Relaxed point defects in CsPmTe2 (R-3m)

Each is one defect in a periodic cell, named by the atoms that it adds and removes. Nearby atoms may have rearranged, and its site needn't be the most stable one. Unless it was free, the lattice is the bulk crystal's, which may come from another functional.

Sb in place of one Te atom (Cs12Pm12SbTe23, charge +1), relaxed in r2SCAN+rVV10:
48
Lattice="-9.19 2.6529 -8.877 -2.2975 -9.2853 -8.877 -11.4876 1.3265 8.877" pbc="T T T"
Cs -11.489 -6.632 -17.723
Te -9.574 -5.527 -14.468
Pm -11.732 -3.62 -13.27
Sb -11.137 -6.43 -12.088
Te -6.833 -6.708 -11.564
Te -9.225 -2.561 -11.562
Te -13.935 -2.569 -11.483
Cs -18.387 -5.326 -8.877
Cs -13.758 -5.287 -8.899
Cs -9.161 -5.289 -8.913
Cs -11.497 -1.308 -8.867
Cs -16.158 -1.371 -8.778
Te -9.209 -7.968 -6.198
Te -4.642 -7.863 -6.207
Te -16.153 -3.98 -6.151
Te -11.506 -3.991 -6.197
Te -6.892 -3.977 -6.183
Te -9.132 -0.086 -6.21
Te -13.789 -0.003 -6.195
Pm -11.44 1.355 -4.568
Pm -6.951 -6.627 -4.463
Pm -9.216 -2.704 -4.465
Pm -4.59 -2.65 -4.452
Pm -16.033 -6.638 -4.428
Pm -11.492 -6.635 -4.442
Pm -13.775 -2.651 -4.448
Pm -6.704 0.936 -4.396
Pm -16.077 1.334 -4.448
Pm -18.388 -2.657 -4.312
Te -13.766 -5.291 -2.693
Te -9.219 -5.318 -2.68
Te -16.073 -1.322 -2.698
Te -11.452 -1.26 -2.736
Te -2.297 -1.325 -2.703
Te -13.711 2.65 -2.736
Te -18.361 2.662 -2.694
Te -6.898 -1.496 -2.608
Cs -13.722 0.038 -0.081
Cs -16.091 -3.951 -0.018
Cs -11.51 -3.975 0.001
Cs -18.361 -0.02 -0.019
Cs -9.161 0.017 -0.021
Cs -4.583 -0.018 0.01
Te -13.777 -2.532 2.623
Te -15.972 1.272 2.623
Te -9.227 -2.712 2.727
Te -11.462 1.343 2.666
Pm -11.47 -1.28 4.448

Sb in place of one Te atom (Cs12Pm12SbTe23, charge +3), relaxed in r2SCAN+rVV10:
48
Lattice="-9.19 2.6529 -8.877 -2.2975 -9.2853 -8.877 -11.4876 1.3265 8.877" pbc="T T T"
Te -13.479 -5.386 -14.712
Pm -11.481 -3.166 -13.22
Sb -11.523 -6.142 -12.735
Te -7.053 -6.699 -11.548
Te -13.88 -2.528 -11.483
Te -9.136 -2.494 -11.455
Cs -4.602 -5.371 -8.858
Cs -18.364 -5.327 -8.893
Cs -9.174 2.568 -8.879
Cs -9.245 -5.272 -8.85
Cs -13.871 -5.208 -8.841
Cs -11.523 -1.321 -8.849
Te -9.127 -7.976 -6.164
Te -6.864 -4.063 -6.156
Te -11.53 -4.003 -6.168
Te -13.916 -0.123 -6.236
Te -9.181 -0.147 -6.221
Te -16.221 -3.976 -6.109
Te -20.994 -4.019 -5.799
Pm -11.657 0.939 -4.593
Pm -9.207 -2.759 -4.459
Pm -6.764 1.014 -4.548
Pm -16.092 -6.621 -4.365
Pm -11.481 -6.639 -4.44
Pm -13.844 -2.766 -4.401
Pm -4.652 -2.58 -4.428
Pm -16.102 1.321 -4.409
Pm -6.939 -6.628 -4.34
Pm -18.368 -2.619 -4.27
Te -13.635 2.586 -2.756
Te -13.79 -5.355 -2.651
Te -9.212 -5.347 -2.654
Te -11.474 -1.419 -2.671
Te -6.956 -1.359 -2.654
Te -2.319 -1.328 -2.695
Te -18.334 2.667 -2.666
Te -16.061 -1.341 -2.643
Cs -13.721 0.117 -0.105
Cs -7.049 -4.001 0.034
Cs -18.293 -0.034 0.035
Cs -4.565 -0.04 0.026
Cs -11.527 -4.045 0.067
Cs -9.218 -0.029 0.069
Te -13.791 -2.308 2.543
Te -16.006 1.326 2.629
Te -11.509 1.409 2.697
Te -9.23 -2.708 2.762
Pm -11.426 -1.162 4.449

Sb in place of one Te atom (Cs12Pm12SbTe23, charge +2, atomic moments summing to 0.5 μB), relaxed in r2SCAN+rVV10:
48
Lattice="-9.19 2.6529 -8.877 -2.2975 -9.2853 -8.877 -11.4876 1.3265 8.877" pbc="T T T"
Te -13.46 -5.485 -14.598
Pm -11.291 -3.458 -13.314
Sb -11.977 -6.313 -12.28
Te -13.768 -2.572 -11.559
Te -6.989 -6.637 -11.539
Te -9.088 -2.52 -11.483
Cs -4.578 -5.351 -8.857
Cs -18.403 -5.294 -8.861
Cs -9.23 -5.26 -8.862
Cs -13.842 -5.231 -8.863
Cs -11.494 -1.312 -8.86
Cs -9.155 2.602 -8.847
Te -13.964 -0.13 -6.272
Te -9.121 -7.96 -6.177
Te -16.147 -3.996 -6.164
Te -11.509 -3.987 -6.172
Te -6.857 -4.045 -6.157
Te -20.733 -3.936 -6.078
Te -9.214 -0.062 -6.148
Pm -11.475 -6.632 -4.455
Pm -11.75 0.88 -4.501
Pm -6.828 1.266 -4.53
Pm -16.099 -6.616 -4.385
Pm -13.859 -2.772 -4.42
Pm -9.18 -2.721 -4.445
Pm -18.369 -2.633 -4.394
Pm -4.626 -2.591 -4.407
Pm -16.127 1.312 -4.436
Pm -6.906 -6.632 -4.342
Te -13.782 -5.356 -2.662
Te -9.197 -5.343 -2.681
Te -16.074 -1.34 -2.677
Te -6.941 -1.266 -2.69
Te -2.3 -1.303 -2.68
Te -13.762 2.592 -2.72
Te -18.35 2.678 -2.679
Te -11.505 -1.489 -2.636
Cs -7.016 -4.001 -0.04
Cs -9.227 0.021 0.02
Cs -4.56 -0.025 0.024
Cs -13.788 0.085 -0.044
Cs -11.498 -4.05 0.054
Cs -18.304 0.005 0.055
Te -13.798 -2.409 2.608
Te -9.228 -2.649 2.715
Te -16.074 1.362 2.687
Te -11.509 1.397 2.69
Pm -11.44 -1.184 4.445

Sb in place of one Te atom (Cs23Pm23SbTe45, charge -1), relaxed in r2SCAN+rVV10:
92
Lattice="11.4876 11.9382 0 13.7851 -2.6529 8.877 13.7851 -5.3059 -8.877" pbc="T T T"
Cs 25.271 6.633 -8.857
Te 11.465 -3.965 -6.194
Te 16.107 -3.97 -6.191
Te 13.784 0 -6.171
Te 18.386 -0.001 -6.188
Te 22.98 -0.011 -6.184
Te 25.273 3.949 -6.192
Te 20.679 3.982 -6.173
Pm 9.198 -2.659 -4.438
Pm 13.786 -2.743 -4.384
Pm 18.374 -2.658 -4.439
Pm 22.975 -2.657 -4.437
Pm 11.496 1.312 -4.446
Pm 16.078 1.313 -4.45
Pm 20.685 1.342 -4.447
Pm 25.277 1.336 -4.437
Pm 18.395 5.303 -4.445
Pm 27.493 5.347 -4.383
Pm 23.053 5.354 -4.381
Te 18.409 -5.299 -2.704
Te 22.98 -5.311 -2.695
Te 6.886 -1.322 -2.697
Te 11.466 -1.303 -2.699
Te 16.106 -1.305 -2.704
Te 20.683 -1.324 -2.703
Te 25.276 -1.337 -2.699
Te 22.972 2.623 -2.703
Te 27.581 2.619 -2.694
Te 9.189 2.659 -2.695
Te 13.786 2.654 -2.697
Te 18.379 2.654 -2.701
Te 32.166 2.651 -2.694
Te 16.079 6.631 -2.694
Te 20.644 6.644 -2.697
Sb 25.276 6.634 -2.666
Cs 16.082 -3.983 -0.021
Cs 20.685 -3.976 -0.004
Cs 25.275 -3.979 0.005
Cs 29.861 -3.973 0.007
Cs 4.594 -0.007 0.006
Cs 9.185 -0.006 -0.001
Cs 13.787 -0.026 -0.013
Cs 18.391 -0.002 -0.002
Cs 22.98 -0.004 -0.002
Cs 27.571 -0.018 0.01
Cs 32.174 0.01 0.01
Cs 6.888 3.976 -0.002
Cs 11.486 3.98 -0.002
Cs 16.088 3.979 -0.004
Cs 20.697 3.991 -0.014
Cs 25.274 3.981 -0.019
Cs 29.846 3.987 -0.01
Cs 34.46 3.978 0.007
Cs 9.186 7.963 0.01
Cs 13.792 7.961 0.005
Cs 18.365 7.97 0.009
Cs 22.976 7.958 -0.019
Te 13.786 -2.652 2.699
Te 18.38 -2.65 2.698
Te 22.965 -2.647 2.693
Te 6.902 1.326 2.691
Te 11.495 1.321 2.692
Te 16.082 1.322 2.691
Te 20.676 1.331 2.694
Te 25.268 1.33 2.698
Te 29.863 1.331 2.691
Te 13.789 5.295 2.689
Te 18.384 5.3 2.69
Te 22.972 5.307 2.701
Te 27.566 5.308 2.699
Te 32.155 5.31 2.692
Te 16.084 9.283 2.702
Te 20.682 9.281 2.697
Pm 11.486 -1.33 4.439
Pm 16.08 -1.33 4.44
Pm 20.677 -1.326 4.441
Pm 13.789 2.655 4.44
Pm 18.377 2.655 4.44
Pm 22.978 2.655 4.439
Pm 27.571 2.654 4.436
Pm 16.076 6.647 4.432
Pm 20.676 6.634 4.438
Pm 25.271 6.633 4.436
Pm 29.866 6.629 4.438
Pm 18.365 10.609 4.432
Te 13.785 0 6.184
Te 18.374 0.001 6.187
Te 16.088 3.981 6.185
Te 20.676 3.979 6.186
Te 25.272 3.984 6.187
Te 22.974 7.958 6.189
Te 27.567 7.957 6.187

Sb in place of one Te atom (Cs23Pm23SbTe45, atomic moments summing to 0.5 μB), relaxed in r2SCAN+rVV10:
92
Lattice="11.4876 11.9382 0 13.7851 -2.6529 8.877 13.7851 -5.3059 -8.877" pbc="T T T"
Cs 13.787 -5.306 -8.867
Te 11.474 -3.951 -6.209
Te 13.774 0.021 -6.18
Te 18.381 -0.006 -6.18
Te 22.971 -0.007 -6.176
Te 20.673 3.974 -6.2
Te 25.289 3.95 -6.206
Te 16.033 -4.008 -6.112
Pm 23 5.322 -4.496
Pm 18.371 -2.658 -4.423
Pm 22.971 -2.659 -4.439
Pm 9.185 -2.648 -4.445
Pm 13.73 -2.611 -4.426
Pm 11.477 1.342 -4.44
Pm 16.083 1.328 -4.435
Pm 20.684 1.333 -4.438
Pm 25.274 1.316 -4.445
Pm 27.581 5.237 -4.428
Pm 18.392 5.308 -4.438
Te 18.382 -5.318 -2.696
Te 22.973 -5.31 -2.7
Te 6.89 -1.327 -2.695
Te 11.453 -1.296 -2.687
Te 16.073 -1.318 -2.697
Te 20.679 -1.322 -2.695
Te 25.268 -1.332 -2.698
Te 27.577 2.607 -2.688
Te 32.165 2.648 -2.699
Te 9.186 2.661 -2.693
Te 13.784 2.655 -2.696
Te 18.386 2.657 -2.698
Te 22.994 2.683 -2.707
Te 16.091 6.63 -2.697
Te 20.71 6.632 -2.705
Sb 25.316 6.657 -2.723
Cs 16.112 -3.963 0.014
Cs 20.678 -3.98 -0.005
Cs 25.265 -3.967 -0.007
Cs 29.861 -4.002 0.027
Cs 4.571 0.002 0.024
Cs 9.177 0.008 0.014
Cs 13.785 -0.005 -0.002
Cs 18.376 0.001 -0.001
Cs 22.977 0.01 -0.001
Cs 27.57 -0.008 0.01
Cs 32.166 -0.002 0.001
Cs 6.889 3.981 0.008
Cs 11.487 3.98 0.002
Cs 16.081 3.978 0.001
Cs 20.684 3.979 0
Cs 25.289 3.984 0.007
Cs 29.864 3.984 -0.009
Cs 34.452 3.977 -0.013
Cs 9.185 7.95 -0.011
Cs 13.798 7.942 -0.014
Cs 18.393 7.946 -0.01
Cs 22.989 7.968 0.004
Te 13.787 -2.653 2.7
Te 18.384 -2.65 2.704
Te 22.969 -2.644 2.695
Te 6.88 1.324 2.696
Te 11.485 1.321 2.696
Te 16.08 1.323 2.7
Te 20.678 1.325 2.698
Te 25.272 1.337 2.692
Te 29.874 1.325 2.7
Te 13.791 5.296 2.695
Te 18.384 5.296 2.695
Te 22.977 5.307 2.689
Te 27.57 5.308 2.7
Te 32.159 5.305 2.702
Te 16.094 9.259 2.694
Te 20.676 9.281 2.698
Pm 11.488 -1.33 4.44
Pm 16.081 -1.33 4.441
Pm 20.676 -1.324 4.443
Pm 13.782 2.648 4.439
Pm 18.38 2.648 4.44
Pm 22.974 2.658 4.437
Pm 27.572 2.656 4.44
Pm 16.089 6.613 4.439
Pm 20.68 6.626 4.438
Pm 25.27 6.632 4.438
Pm 29.864 6.633 4.441
Pm 18.378 10.607 4.44
Te 13.784 -0.002 6.184
Te 18.374 -0.003 6.186
Te 16.081 3.967 6.184
Te 20.676 3.977 6.183
Te 25.273 3.981 6.181
Te 22.973 7.957 6.183
Te 27.568 7.957 6.184

One interstitial Ag atom (AgCs3Pm3Te6), relaxed in r2SCAN+rVV10 with the lattice free:
13
Lattice="-6.8486 3.9982 -0.5862 -13.6648 0.057 -1.76 14.8232 -9.9975 10.3526" pbc="T T T"
Cs -12.752 0.575 -1.319
Cs -8.192 0.55 -0.73
Cs -3.632 0.539 -0.144
Te -8.522 -2.285 1.676
Te -3.972 -2.307 2.274
Te 0.589 -2.323 2.862
Pm -4.204 -5.062 3.784
Pm 0.401 -5.081 4.376
Pm -1.917 -1.151 4.37
Te -6.618 -3.934 5.474
Ag -2.109 -6.534 5.611
Te -2.146 -3.808 6.065
Te 2.32 -3.974 6.624

One Pm vacancy (Cs16Pm15Te32, net moment 0.9 μB), relaxed in r2SCAN+rVV10:
63
Lattice="9.19 -5.3059 -8.877 0 10.6117 -8.877 18.3801 10.6117 -8.877" pbc="T T T"
Te 23.007 13.283 -23.926
Pm 22.937 10.648 -22.166
Te 25.345 11.922 -20.43
Te 23.009 15.912 -20.422
Te 20.872 12.05 -20.349
Cs 20.508 9.31 -17.884
Cs 18.327 5.506 -17.826
Cs 25.186 9.206 -17.804
Cs 16.082 9.314 -17.818
Cs 18.459 13.31 -17.767
Cs 20.679 17.208 -17.752
Te 18.38 2.877 -15.159
Te 11.48 6.597 -15.051
Te 16.032 6.687 -15.078
Te 20.656 6.658 -15.085
Te 9.105 10.528 -15.102
Te 13.787 10.61 -15.129
Te 18.34 10.624 -15.073
Te 11.631 14.605 -15.149
Te 13.81 2.534 -15.02
Te 9.219 2.635 -15.046
Te 6.881 6.601 -15.047
Te 16.123 14.605 -15.029
Pm 11.485 11.973 -13.524
Pm 20.647 3.926 -13.315
Pm 6.909 3.953 -13.297
Pm 11.518 3.958 -13.3
Pm 16.133 3.964 -13.342
Pm 9.193 7.911 -13.318
Pm 22.919 7.861 -13.315
Pm 13.761 7.973 -13.318
Pm 18.349 7.96 -13.334
Pm 20.635 11.916 -13.313
Pm 16.049 11.954 -13.331
Pm 13.816 0.015 -13.107
Te 8.92 13.673 -12.236
Te 9.221 5.277 -11.558
Te 13.777 5.348 -11.602
Te 18.38 5.343 -11.582
Te 16.053 9.301 -11.585
Te 20.657 9.259 -11.584
Te 11.426 9.397 -11.629
Te 13.669 13.227 -11.611
Te 18.353 13.241 -11.58
Te 11.485 1.327 -11.502
Te 16.023 1.458 -11.482
Te 6.884 9.159 -11.501
Cs 11.457 -1.379 -8.877
Cs 13.834 2.738 -8.877
Cs 16.075 6.619 -8.877
Cs 11.487 6.724 -8.864
Cs 13.753 10.595 -8.879
Cs 18.362 10.581 -8.877
Cs 4.795 2.707 -8.805
Cs 9.215 2.667 -8.813
Cs 4.569 10.497 -8.827
Cs 6.999 6.498 -8.747
Te 4.49 -0.07 -6.253
Te 2.425 3.981 -6.125
Te 7.382 3.95 -5.518
Pm 6.721 1.03 -4.438
Pm 0.025 5.292 -4.435
Te 4.565 2.537 -2.652

One interstitial H atom (Cs12HPm12Te24, charge +1), loosely relaxed in r2SCAN+rVV10:
49
Lattice="-9.19 2.6529 -8.877 -2.2975 -9.2853 -8.877 -11.4876 1.3265 8.877" pbc="T T T"
Pm -11.448 -3.856 -13.43
Te -6.941 -6.641 -11.6
Te -13.743 -2.69 -11.586
Te -9.205 -2.653 -11.587
Te -11.658 -6.574 -11.506
Cs -18.36 -5.291 -8.916
Cs -9.178 -5.278 -8.855
Cs -4.614 -5.312 -8.893
Cs -11.479 -1.317 -8.889
Cs -13.876 -5.259 -8.799
Te -9.191 -7.957 -6.193
Te -4.562 -7.964 -6.173
Te -20.68 -3.97 -6.2
Te -16.112 -3.971 -6.165
Te -11.494 -3.966 -6.188
Te -6.88 -3.963 -6.18
Te -13.848 -0.031 -6.233
Te -9.188 0.032 -6.179
Pm -6.755 1.283 -4.618
Pm -11.479 -6.621 -4.451
Pm -6.885 -6.632 -4.464
Pm -9.193 -2.647 -4.46
Pm -11.605 1.254 -4.549
Pm -16.059 -6.619 -4.424
Pm -13.801 -2.663 -4.44
Pm -4.588 -2.659 -4.428
Pm -18.379 -2.637 -4.432
Pm -16.103 1.332 -4.442
Te -13.782 -5.297 -2.699
Te -9.177 -5.295 -2.723
Te -16.084 -1.321 -2.7
Te -11.48 -1.311 -2.728
Te -6.898 -1.252 -2.721
Te -2.3 -1.32 -2.704
Te -18.373 2.665 -2.703
Te -13.759 2.654 -2.725
H -8.136 1.514 -2.499
Cs -13.75 0.008 -0.053
Cs -13.789 -7.954 -0.022
Cs -11.479 -3.964 -0.027
Cs -6.914 -3.975 -0.037
Cs -18.392 0 -0.022
Cs -4.579 0.016 -0.002
Cs -9.225 -0.043 0.052
Te -16.018 1.296 2.641
Te -9.201 -2.655 2.699
Te -13.782 -2.594 2.651
Te -11.495 1.333 2.701
Pm -11.474 -1.303 4.445

One interstitial H atom (Cs23HPm23Te46, charge -1), relaxed in r2SCAN+rVV10:
93
Lattice="11.4876 11.9382 0 13.7851 -2.6529 8.877 13.7851 -5.3059 -8.877" pbc="T T T"
Te 11.482 -4.005 -6.158
Te 16.071 -3.962 -6.179
Te 13.784 0.005 -6.192
Te 18.4 0.01 -6.178
Te 20.704 3.985 -6.168
Te 23.053 -0.004 -6.147
Te 25.307 3.931 -6.136
Pm 11.494 1.335 -4.451
Pm 16.093 1.328 -4.453
Pm 9.2 -2.657 -4.422
Pm 22.947 -2.667 -4.448
Pm 13.778 -2.647 -4.436
Pm 18.376 -2.645 -4.434
Pm 25.555 1.165 -4.373
Pm 20.758 1.315 -4.438
Pm 18.397 5.309 -4.438
Pm 23.018 5.256 -4.414
Pm 27.571 5.319 -4.446
Pm 32.117 5.253 -4.431
H 27.568 0.005 -3.788
Te 18.38 -5.28 -2.685
Te 22.937 -5.33 -2.697
Te 6.9 -1.328 -2.68
Te 11.489 -1.303 -2.69
Te 16.069 -1.307 -2.69
Te 20.648 -1.318 -2.683
Te 9.177 2.644 -2.727
Te 18.412 2.642 -2.734
Te 23.059 2.609 -2.706
Te 32.061 2.603 -2.71
Te 13.792 2.662 -2.711
Te 16.087 6.643 -2.708
Te 20.684 6.628 -2.686
Te 25.266 6.662 -2.687
Te 25.13 -1.406 -2.584
Te 27.566 2.811 -2.579
Cs 11.395 3.931 -0.082
Cs 16.18 3.95 -0.079
Cs 13.788 8.069 -0.079
Cs 27.57 -7.943 -0.005
Cs 16.079 -3.977 -0.013
Cs 20.68 -3.96 -0.01
Cs 25.26 -4.031 0.016
Cs 29.885 -4.018 0.012
Cs 4.584 -0.03 0.006
Cs 9.2 0.025 0.009
Cs 18.353 0.023 0.003
Cs 22.941 0.007 0.017
Cs 27.57 0.003 -0.03
Cs 32.207 0.011 0.008
Cs 13.781 0.05 0.01
Cs 6.911 3.984 0
Cs 20.678 3.978 -0.009
Cs 25.237 4.021 0.016
Cs 29.891 4.018 0.011
Cs 34.424 3.963 -0.019
Cs 9.23 7.945 0.013
Cs 18.353 7.94 0.016
Cs 22.966 7.976 -0.008
Te 13.783 5.308 2.296
Te 22.981 -2.662 2.703
Te 13.778 -2.629 2.696
Te 18.367 -2.638 2.693
Te 6.856 1.304 2.694
Te 20.689 1.323 2.7
Te 25.28 1.335 2.689
Te 29.874 1.334 2.692
Te 11.514 1.393 2.741
Te 16.053 1.405 2.736
Te 18.31 5.302 2.739
Te 22.943 5.325 2.713
Te 27.568 5.321 2.704
Te 32.175 5.321 2.712
Te 16.037 9.219 2.733
Te 20.673 9.292 2.712
Pm 20.665 -1.335 4.435
Pm 16.055 -1.246 4.44
Pm 18.395 2.653 4.442
Pm 22.976 2.667 4.437
Pm 27.574 2.663 4.433
Pm 25.252 6.657 4.437
Pm 29.866 6.653 4.44
Pm 11.497 -1.266 4.457
Pm 13.78 2.984 4.506
Pm 15.791 6.47 4.501
Pm 20.603 6.638 4.458
Te 27.562 8.002 6.146
Te 18.399 -0.022 6.198
Te 13.786 0.098 6.168
Te 20.708 3.98 6.199
Te 25.28 3.99 6.169
Te 22.958 7.968 6.178
Te 16.216 3.911 6.294

One interstitial H atom (Cs23HPm23Te46, atomic moments summing to 0.5 μB), relaxed in r2SCAN+rVV10:
93
Lattice="11.4876 11.9382 0 13.7851 -2.6529 8.877 13.7851 -5.3059 -8.877" pbc="T T T"
Te 11.495 -3.984 -6.188
Te 16.077 -3.996 -6.163
Te 13.785 0.019 -6.196
Te 18.379 0.004 -6.189
Te 22.972 -0.008 -6.188
Te 20.657 3.967 -6.201
Te 25.286 3.988 -6.163
Pm 13.794 -2.606 -4.485
Pm 25.274 1.316 -4.453
Pm 22.938 5.271 -4.488
Pm 9.191 -2.658 -4.445
Pm 18.383 -2.651 -4.449
Pm 22.976 -2.658 -4.444
Pm 11.486 1.334 -4.44
Pm 16.088 1.334 -4.442
Pm 20.677 1.317 -4.443
Pm 18.375 5.308 -4.443
Pm 27.568 5.306 -4.342
Te 18.436 -5.269 -2.697
Te 22.979 -5.306 -2.701
Te 6.899 -1.328 -2.698
Te 11.493 -1.329 -2.705
Te 16.079 -1.326 -2.702
Te 20.679 -1.325 -2.701
Te 25.271 -1.334 -2.705
Te 27.571 2.585 -2.706
Te 9.189 2.655 -2.702
Te 13.787 2.653 -2.7
Te 18.382 2.653 -2.703
Te 22.976 2.654 -2.707
Te 32.162 2.653 -2.697
Te 16.083 6.633 -2.698
Te 20.681 6.626 -2.703
Te 25.13 6.712 -2.68
H 26.927 5.675 -2.22
Cs 16.079 -4.01 -0.024
Cs 20.697 -3.973 0.003
Cs 25.274 -3.981 -0.009
Cs 29.874 -3.992 -0.003
Cs 4.592 -0.005 0.011
Cs 9.193 0.003 -0.004
Cs 13.788 0 -0.004
Cs 18.377 -0.003 -0.004
Cs 22.982 0.006 -0.007
Cs 27.57 -0.007 -0.006
Cs 32.148 -0.007 -0.015
Cs 6.891 3.978 -0.002
Cs 11.488 3.977 -0.004
Cs 16.088 3.974 -0.004
Cs 20.686 3.976 -0.007
Cs 25.299 3.993 -0.025
Cs 29.837 3.994 -0.026
Cs 34.457 3.98 -0.009
Cs 9.2 7.957 0
Cs 13.79 7.966 0.009
Cs 18.373 7.963 0.007
Cs 22.918 7.993 0.037
Cs 11.504 11.932 0.002
Te 13.787 -2.657 2.69
Te 18.379 -2.658 2.689
Te 22.981 -2.654 2.696
Te 6.897 1.326 2.686
Te 11.489 1.32 2.692
Te 16.085 1.323 2.695
Te 20.682 1.326 2.694
Te 25.275 1.332 2.689
Te 29.867 1.331 2.689
Te 13.791 5.297 2.682
Te 18.39 5.3 2.692
Te 22.978 5.309 2.69
Te 27.572 5.307 2.699
Te 32.161 5.302 2.689
Te 16.065 9.295 2.724
Te 20.673 9.291 2.703
Pm 6.889 -1.325 4.436
Pm 11.49 -1.327 4.439
Pm 16.084 -1.33 4.433
Pm 20.678 -1.33 4.432
Pm 13.786 2.65 4.431
Pm 18.383 2.649 4.436
Pm 22.979 2.657 4.434
Pm 27.571 2.654 4.436
Pm 16.088 6.629 4.426
Pm 20.679 6.633 4.441
Pm 25.274 6.633 4.437
Pm 29.871 6.632 4.436
Te 13.79 -0.001 6.176
Te 18.382 -0.007 6.176
Te 16.083 3.973 6.169
Te 20.681 3.979 6.178
Te 25.277 3.981 6.179
Te 22.978 7.959 6.182
Te 27.574 7.956 6.179

One Te vacancy (Cs12Pm12Te23, charge +2), relaxed in r2SCAN+rVV10:
47
Lattice="-9.19 2.6529 -8.877 -2.2975 -9.2853 -8.877 -11.4876 1.3265 8.877" pbc="T T T"
Cs -11.487 -6.628 -17.736
Pm -11.475 -3.684 -13.505
Te -6.95 -6.662 -11.575
Te -13.719 -2.686 -11.57
Te -9.247 -2.684 -11.574
Cs -18.384 -5.277 -8.885
Cs -4.618 -5.334 -8.873
Cs -11.45 -1.296 -8.862
Cs -6.932 -1.328 -8.874
Cs -13.833 -5.275 -8.828
Cs -9.148 -5.278 -8.822
Te -13.919 -0.074 -6.255
Te -9.175 -7.968 -6.173
Te -16.116 -3.984 -6.158
Te -11.494 -3.955 -6.175
Te -6.867 -3.959 -6.152
Te -4.517 -8 -6.08
Te -20.742 -4.012 -6.101
Te -9.187 0.093 -6.073
Pm -11.759 1.173 -4.626
Pm -6.634 1.196 -4.625
Pm -11.468 -6.616 -4.45
Pm -16.027 -6.626 -4.407
Pm -6.881 -6.63 -4.44
Pm -18.401 -2.662 -4.416
Pm -13.826 -2.704 -4.412
Pm -4.599 -2.657 -4.375
Pm -9.189 -2.64 -4.438
Pm -16.149 1.321 -4.412
Te -13.77 -5.311 -2.677
Te -9.181 -5.301 -2.716
Te -16.107 -1.34 -2.686
Te -11.482 -1.277 -2.719
Te -6.887 -1.253 -2.697
Te -2.285 -1.317 -2.692
Te -13.744 2.639 -2.721
Te -18.376 2.676 -2.678
Cs -6.949 -4.013 -0.057
Cs -13.753 0.02 -0.091
Cs -11.467 -3.992 -0.006
Cs -4.55 0.021 0.015
Cs -9.19 -0.055 0.05
Te -13.78 -2.509 2.621
Te -15.962 1.262 2.628
Te -9.211 -2.678 2.717
Te -11.486 1.33 2.696
Pm -11.455 -1.28 4.47

One Te vacancy (Cs12Pm12Te23, charge +2), relaxed in HSE06:
47
Lattice="-9.19 2.6529 -8.877 -2.2975 -9.2853 -8.877 -11.4876 1.3265 8.877" pbc="T T T"
Cs -11.485 -6.628 -17.738
Pm -11.474 -3.654 -13.513
Te -6.943 -6.665 -11.603
Te -13.722 -2.678 -11.603
Te -9.246 -2.675 -11.602
Cs -18.384 -5.281 -8.894
Cs -4.618 -5.325 -8.883
Cs -11.455 -1.296 -8.873
Cs -6.924 -1.331 -8.884
Cs -13.843 -5.268 -8.785
Cs -9.141 -5.274 -8.781
Te -9.179 -7.966 -6.153
Te -11.491 -3.961 -6.153
Te -13.936 -0.083 -6.236
Te -20.751 -4.018 -6.06
Te -16.106 -3.986 -6.138
Te -6.879 -3.968 -6.133
Te -4.505 -8.008 -6.035
Te -9.19 0.106 -6.034
Pm -11.785 1.157 -4.635
Pm -6.607 1.181 -4.636
Pm -16.02 -6.628 -4.409
Pm -11.465 -6.616 -4.449
Pm -6.883 -6.635 -4.44
Pm -18.399 -2.66 -4.42
Pm -13.825 -2.708 -4.414
Pm -4.604 -2.658 -4.381
Pm -9.192 -2.638 -4.438
Pm -16.153 1.324 -4.414
Te -13.769 -5.31 -2.703
Te -9.179 -5.298 -2.739
Te -16.104 -1.336 -2.718
Te -11.491 -1.276 -2.74
Te -6.883 -1.256 -2.728
Te -2.288 -1.32 -2.717
Te -13.746 2.63 -2.743
Te -18.377 2.675 -2.704
Cs -6.944 -4.008 -0.054
Cs -13.761 0.016 -0.099
Cs -11.47 -3.991 -0.018
Cs -4.556 0.015 0.003
Cs -9.187 -0.067 0.092
Te -13.783 -2.493 2.641
Te -15.945 1.251 2.643
Te -9.209 -2.667 2.738
Te -11.48 1.333 2.718
Pm -11.454 -1.273 4.467

One Te vacancy (Cs12Pm12Te23, charge +1, atomic moments summing to 0.4 μB), relaxed in HSE06:
47
Lattice="-9.19 2.6529 -8.877 -2.2975 -9.2853 -8.877 -11.4876 1.3265 8.877" pbc="T T T"
Cs -11.492 -6.629 -17.742
Pm -11.48 -3.655 -13.505
Te -6.944 -6.663 -11.597
Te -13.723 -2.674 -11.59
Te -9.248 -2.677 -11.601
Cs -18.385 -5.277 -8.895
Cs -4.616 -5.33 -8.882
Cs -11.453 -1.293 -8.871
Cs -6.927 -1.327 -8.881
Cs -13.854 -5.266 -8.79
Cs -9.128 -5.268 -8.783
Te -9.18 -7.968 -6.173
Te -11.494 -3.967 -6.172
Te -13.932 -0.082 -6.249
Te -20.753 -4.019 -6.074
Te -16.116 -3.983 -6.137
Te -6.871 -3.967 -6.135
Te -4.504 -8.011 -6.038
Te -9.19 0.107 -6.034
Pm -11.787 1.158 -4.626
Pm -6.607 1.178 -4.626
Pm -16.024 -6.629 -4.412
Pm -11.471 -6.62 -4.447
Pm -6.883 -6.633 -4.441
Pm -18.4 -2.663 -4.412
Pm -13.824 -2.71 -4.412
Pm -9.187 -2.641 -4.442
Pm -4.589 -2.648 -4.385
Pm -16.154 1.327 -4.414
Te -13.77 -5.309 -2.68
Te -9.176 -5.295 -2.74
Te -16.109 -1.336 -2.696
Te -11.483 -1.284 -2.747
Te -6.885 -1.257 -2.717
Te -2.276 -1.311 -2.707
Te -13.75 2.64 -2.743
Te -18.376 2.676 -2.678
Cs -6.949 -4.011 -0.056
Cs -13.75 0.023 -0.104
Cs -11.464 -3.994 -0.017
Cs -4.553 0.018 0.004
Cs -9.192 -0.077 0.087
Te -13.777 -2.507 2.621
Te -15.953 1.262 2.623
Te -9.209 -2.68 2.741
Te -11.483 1.33 2.714
Pm -11.455 -1.273 4.465
